Relaxed structures: Fm-3m Au(111) on Pnma SnS(100)

9 cells of Au(111) on 4 of SnS(100), with [1-10] along [001]; the film is strained by +4.9% and +1.5% in the plane and −4.1% along its normal. The learned potential PET-MAD placed the film on the substrate, for up to three pairs of terminations. DFT then relaxed up to 6 Å on each side of the interface, with the rest of the substrate held and the rest of the film rigid, and the same atoms of each slab alone.

The interface (Au45S32Sn32), relaxed in r2SCAN+rVV10:
109
Lattice="0 8.8518 0 -7.9245 -4.4259 0 0 0 44.8" pbc="T T F"
Sn -4.958 -0.457 6.675
Sn -0.996 -0.458 6.675
Sn -4.958 3.968 6.675
Sn -0.996 3.968 6.675
S -6.939 -2.191 7.039
S -6.939 2.235 7.039
S -2.977 2.235 7.039
S -2.977 6.661 7.039
S -4.96 0.009 9.24
S -0.998 0.009 9.24
S -4.96 4.435 9.24
S -0.998 4.435 9.24
Sn -6.944 -2.687 9.588
Sn -6.944 1.739 9.588
Sn -2.982 1.739 9.588
Sn -2.982 6.165 9.588
Sn -4.953 -1.656 12.286
Sn -4.953 2.77 12.286
Sn -0.991 2.769 12.286
Sn -0.991 7.195 12.286
S -6.934 0.069 12.632
S -2.972 0.069 12.632
S -6.934 4.495 12.632
S -2.972 4.495 12.632
S -4.953 -2.144 14.876
S -4.953 2.282 14.876
S -0.991 2.282 14.876
S -0.991 6.708 14.876
Sn -6.934 -3.869 15.222
Sn -6.934 0.557 15.222
Sn -2.972 0.557 15.222
Sn -2.972 4.983 15.222
Sn -4.953 -0.557 17.868
Sn -4.953 3.869 17.868
Sn -0.991 3.869 17.868
Sn -0.991 8.295 17.868
S -6.934 -2.282 18.214
S -6.934 2.144 18.214
S -2.972 2.144 18.214
S -2.972 6.569 18.214
S -4.953 -0.069 20.458
S -0.991 -0.069 20.458
S -4.953 4.356 20.458
S -0.991 4.356 20.458
Sn -6.934 -2.769 20.804
Sn -6.934 1.656 20.804
Sn -2.972 1.656 20.804
Sn -2.972 6.082 20.804
Sn -4.957 -1.646 23.399
Sn -0.998 2.771 23.413
Sn -1.022 7.199 23.444
Sn -4.936 2.764 23.462
S -6.936 0.083 23.762
S -2.979 0.061 23.787
S -6.934 4.455 23.847
S -2.967 4.48 23.795
S -4.989 -2.118 25.973
S -0.979 2.292 25.986
S -1.068 6.729 26.05
S -4.905 2.283 26.07
Sn -6.949 0.622 26.343
Sn -6.94 -3.805 26.433
Sn -3.005 4.99 26.444
Sn -2.958 0.529 26.455
Au -6.965 3.828 28.938
Au -6.958 -2.116 29.05
Au -4.268 -0.666 28.98
Au -6.95 0.782 29.038
Au -1.744 0.886 29.041
Au -4.396 2.319 28.991
Au -1.708 3.775 28.984
Au -4.251 5.3 29.036
Au -1.576 6.747 28.996
Au -6.003 -0.634 31.292
Au -3.438 0.861 31.296
Au -6.08 2.342 31.254
Au -0.762 2.333 31.287
Au -3.414 3.774 31.285
Au -6.013 5.262 31.282
Au -0.763 5.262 31.285
Au -3.348 6.771 31.282
Au -0.736 8.248 31.265
Au -7.756 -3.565 33.531
Au -5.115 -2.09 33.531
Au -7.756 -0.614 33.531
Au -2.474 -0.614 33.531
Au -5.115 0.861 33.531
Au -7.756 2.336 33.531
Au -2.474 2.336 33.531
Au -5.115 3.812 33.531
Au -2.474 5.287 33.531
Au -6.863 -2.091 35.8
Au -4.222 -0.615 35.8
Au -6.863 0.86 35.8
Au -1.58 0.86 35.8
Au -4.222 2.335 35.8
Au -6.863 3.81 35.8
Au -1.58 3.811 35.8
Au -4.222 5.286 35.8
Au -1.58 6.761 35.8
Au -5.966 -0.612 38.114
Au -3.324 0.863 38.114
Au -5.966 2.339 38.114
Au -0.683 2.339 38.114
Au -3.324 3.814 38.114
Au -5.966 5.289 38.114
Au -0.683 5.289 38.114
Au -3.324 6.765 38.114
Au -0.683 8.24 38.114

The strained slab of Fm-3m Au(111) alone (Au45), relaxed in r2SCAN+rVV10:
45
Lattice="0 8.8518 0 -7.9245 -4.4259 0 0 0 22.4" pbc="T T F"
Au -6.988 -2.147 6.685
Au -4.345 -0.671 6.685
Au -6.989 0.803 6.685
Au -1.707 0.805 6.685
Au -4.349 2.279 6.685
Au -6.989 3.754 6.685
Au -1.707 3.756 6.686
Au -4.347 5.23 6.685
Au -1.703 6.706 6.685
Au -6.063 -0.648 8.951
Au -3.422 0.828 8.952
Au -6.064 2.302 8.952
Au -0.78 2.304 8.951
Au -3.422 3.778 8.952
Au -6.063 5.253 8.951
Au -0.78 5.254 8.952
Au -3.421 6.729 8.951
Au -0.78 8.206 8.952
Au -7.784 -3.58 11.197
Au -5.142 -2.105 11.197
Au -7.784 -0.63 11.197
Au -2.501 -0.63 11.197
Au -5.142 0.846 11.197
Au -7.784 2.321 11.197
Au -2.501 2.321 11.197
Au -5.142 3.796 11.197
Au -2.501 5.271 11.197
Au -6.89 -2.106 13.467
Au -4.249 -0.631 13.467
Au -6.89 0.844 13.467
Au -1.607 0.844 13.467
Au -4.249 2.32 13.467
Au -6.89 3.795 13.467
Au -1.607 3.795 13.467
Au -4.249 5.27 13.467
Au -1.607 6.745 13.467
Au -5.993 -0.627 15.78
Au -3.352 0.848 15.78
Au -5.993 2.323 15.78
Au -0.71 2.323 15.78
Au -3.352 3.798 15.78
Au -5.993 5.274 15.78
Au -0.71 5.274 15.78
Au -3.352 6.749 15.78
Au -0.71 8.224 15.78
